Relaxed crystal structures

La3P2S (Immm), relaxed in r2SCAN+rVV10:
{"group": "Immm", "cell": {"a": 4.238, "b": 5.981, "c": 12.706}, "sites": [["La", "2a", 0, 0, 0], ["La", "4i", 0, 0, 0.3304], ["P", "4j", 0.5, 0, 0.1662], ["S", "2d", 0.5, 0, 0.5]]}

La4Co (I41/amd), relaxed in r2SCAN+rVV10:
{"group": "I4_1/amd", "origin": 2, "cell": {"a": 8.622, "c": 8.661}, "sites": [["La", "16h", 0, 0.0386, 0.2098], ["Co", "4a", 0, 0.75, 0.125]]}

YPt7Si2 (I4/mmm), relaxed in r2SCAN+rVV10:
{"group": "I4/mmm", "cell": {"a": 4, "c": 20.029}, "sites": [["Y", "2a", 0, 0, 0], ["Pt", "2b", 0, 0, 0.5], ["Pt", "4d", 0, 0.5, 0.25], ["Pt", "8g", 0, 0.5, 0.1073], ["Si", "4e", 0, 0, 0.3238]]}

Sr2Ga (C2/m), relaxed in r2SCAN+rVV10:
{"group": "C2/m", "cell": {"a": 16.672, "b": 4.451, "c": 6.563, "beta": 101.27}, "sites": [["Sr", "4i", 0.0877, 0, 0.2938], ["Sr", "4i", 0.3392, 0, 0.1775], ["Ga", "4i", 0.2654, 0, 0.6197]]}

Sr2Ga (Pnma), relaxed in r2SCAN+rVV10:
{"group": "Pnma", "cell": {"a": 7.73, "b": 5.425, "c": 10.07}, "sites": [["Sr", "4c", 0.5227, 0.25, 0.6806], ["Sr", "4c", 0.6528, 0.25, 0.0754], ["Ga", "4c", 0.2399, 0.25, 0.107]]}

Sr2Ga (Pnma), relaxed in PBEsol:
{"group": "Pnma", "cell": {"a": 7.716, "b": 5.335, "c": 10.013}, "sites": [["Sr", "4c", 0.5242, 0.25, 0.6808], ["Sr", "4c", 0.6544, 0.25, 0.0731], ["Ga", "4c", 0.2388, 0.25, 0.1101]]}

ScCoSi (Pnma), relaxed in r2SCAN+rVV10:
{"group": "Pnma", "cell": {"a": 6.426, "b": 3.972, "c": 6.765}, "sites": [["Sc", "4c", 0.0106, 0.25, 0.1951], ["Co", "4c", 0.3493, 0.25, 0.9412], ["Si", "4c", 0.2049, 0.25, 0.611]]}

Sc3MgAu4 (R-3m), relaxed in r2SCAN+rVV10:
{"group": "R-3m", "cell": {"a": 4.725, "c": 23.221}, "sites": [["Sc", "3a", 0, 0, 0], ["Sc", "6c", 0, 0, 0.2466], ["Mg", "3b", 0, 0, 0.5], ["Au", "6c", 0, 0, 0.1225], ["Au", "6c", 0, 0, 0.3717]]}

Sc3MgAu4 (Im-3m), relaxed in r2SCAN+rVV10:
{"group": "Im-3m", "cell": {"a": 6.688}, "sites": [["Mg", "2a", 0, 0, 0], ["Sc", "6b", 0, 0.5, 0.5], ["Au", "8c", 0.25, 0.25, 0.25]]}

ScAu (Pm-3m), relaxed in r2SCAN+rVV10:
{"group": "Pm-3m", "cell": {"a": 3.37}, "sites": [["Sc", "1a", 0, 0, 0], ["Au", "1b", 0.5, 0.5, 0.5]]}

YPt7Al2 (I4/mmm), relaxed in r2SCAN+rVV10:
{"group": "I4/mmm", "cell": {"a": 4.056, "c": 19.977}, "sites": [["Y", "2a", 0, 0, 0], ["Pt", "2b", 0, 0, 0.5], ["Pt", "4d", 0, 0.5, 0.25], ["Pt", "8g", 0, 0.5, 0.1043], ["Al", "4e", 0, 0, 0.3227]]}
